Relaxed surfaces of SnN2Ca2O (P-3m1)

Miller indices refer to the conventional cell with roughly a = 3.3 Å, c = 8.1 Å. A slab's termination, or an adsorbate's site, needn't be the most stable one. Unless it was free, the lattice is the bulk crystal's, which may come from another functional.

A (01-12) slab (10 Ca, 10 N, 5 O and 5 Sn atoms), relaxed in r2SCAN+rVV10:
30
Lattice="3.3208 0 0 0 10.0713 0 0 0 24.6718" pbc="T T F"
Ca 1.66 1.656 7.544
Ca 1.66 5.076 7.506
O 0 3.354 7.582
N 0 6.933 7.563
N 0 9.916 7.734
Sn 1.66 8.379 7.769
Ca 0 3.333 9.916
O 1.66 5.022 9.915
N 1.66 8.542 9.944
Sn 0 0.009 9.999
N 1.66 1.517 10.049
Ca 0 6.698 9.987
N 0 0.127 12.252
Sn 1.66 1.642 12.336
Ca 1.66 4.976 12.317
O 0 6.678 12.336
N 0 3.158 12.42
Ca 1.66 8.38 12.355
N 1.66 1.768 14.623
Sn 0 3.276 14.673
N 1.66 4.815 14.728
Ca 0 6.658 14.684
O 1.66 8.335 14.756
Ca 0 10.023 14.756
N 0 3.44 16.937
Sn 1.66 4.977 16.903
Ca 1.66 1.629 17.128
N 0 6.423 17.109
O 0 10.002 17.09
Ca 1.66 8.28 17.166
